Relaxed crystal structures

HfZrAs4 (P21/m), relaxed in r2SCAN:
{"group": "P2_1/m", "cell": {"a": 6.815, "b": 3.706, "c": 9.031, "beta": 89.87}, "sites": [["Zr", "2e", 0.2259, 0.25, 0.3383], ["Hf", "2e", 0.7253, 0.25, 0.1613], ["As", "2e", 0.0851, 0.25, 0.6503], ["As", "2e", 0.581, 0.25, 0.8537], ["As", "2e", 0.1178, 0.25, 0.0417], ["As", "2e", 0.6184, 0.25, 0.4576]]}

YZrAs4 (P21/m), relaxed in r2SCAN:
{"group": "P2_1/m", "cell": {"a": 6.879, "b": 3.751, "c": 9.517, "beta": 91.38}, "sites": [["Zr", "2e", 0.2149, 0.25, 0.348], ["Y", "2e", 0.7157, 0.25, 0.1579], ["As", "2e", 0.0905, 0.25, 0.6441], ["As", "2e", 0.6178, 0.25, 0.8319], ["As", "2e", 0.1197, 0.25, 0.0491], ["As", "2e", 0.6153, 0.25, 0.4569]]}

ScZrAs4 (Pmn21), relaxed in r2SCAN:
{"group": "Pmn2_1", "cell": {"a": 3.671, "b": 6.744, "c": 9.252}, "sites": [["Zr", "2a", 0, 0.9743, 0.342], ["Sc", "2a", 0, 0.4728, 0.1604], ["As", "2a", 0, 0.8448, 0.6546], ["As", "2a", 0, 0.3414, 0.8468], ["As", "2a", 0, 0.8699, 0.0455], ["As", "2a", 0, 0.3734, 0.4551]]}

CeZrAs4 (P21/m), relaxed in r2SCAN:
{"group": "P2_1/m", "cell": {"a": 6.941, "b": 3.823, "c": 9.495, "beta": 92.1}, "sites": [["Zr", "2e", 0.2115, 0.25, 0.3486], ["Ce", "2e", 0.7083, 0.25, 0.1559], ["As", "2e", 0.0869, 0.25, 0.6471], ["As", "2e", 0.6151, 0.25, 0.827], ["As", "2e", 0.1119, 0.25, 0.0496], ["As", "2e", 0.6107, 0.25, 0.4581]]}

CeZrAs4 (Pmc21), relaxed in r2SCAN:
{"group": "Pmc2_1", "cell": {"a": 3.82, "b": 9.522, "c": 6.951}, "sites": [["Zr", "2a", 0, 0.0881, 0.225], ["Ce", "2b", 0.5, 0.3965, 0.8047], ["As", "2b", 0.5, 0.0875, 0.9185], ["As", "2a", 0, 0.4024, 0.1238], ["As", "2a", 0, 0.806, 0.113], ["As", "2b", 0.5, 0.7163, 0.8908]]}

CeZrAs4 (P4mm), relaxed in r2SCAN:
{"group": "P4mm", "cell": {"a": 3.885, "c": 8.396}, "sites": [["As", "2c", 0.5, 0, 0], ["Zr", "1a", 0, 0, 0.2607], ["As", "1b", 0.5, 0.5, 0.3525], ["As", "1a", 0, 0, 0.6052], ["Ce", "1b", 0.5, 0.5, 0.71]]}

CeZrAs4 (Pmn21), relaxed in r2SCAN:
{"group": "Pmn2_1", "cell": {"a": 3.83, "b": 7.083, "c": 9.317}, "sites": [["Zr", "2a", 0, 0.9576, 0.342], ["Ce", "2a", 0, 0.4667, 0.1501], ["As", "2a", 0, 0.859, 0.6596], ["As", "2a", 0, 0.328, 0.8381], ["As", "2a", 0, 0.8799, 0.0423], ["As", "2a", 0, 0.3323, 0.4513]]}

LaZrAs4 (Pmn21), relaxed in r2SCAN:
{"group": "Pmn2_1", "cell": {"a": 3.827, "b": 7.317, "c": 9.465}, "sites": [["Zr", "2a", 0, 0.9521, 0.342], ["La", "2a", 0, 0.468, 0.1442], ["As", "2a", 0, 0.8716, 0.6626], ["As", "2a", 0, 0.3187, 0.8341], ["As", "2a", 0, 0.8899, 0.0436], ["As", "2a", 0, 0.3154, 0.4461]]}
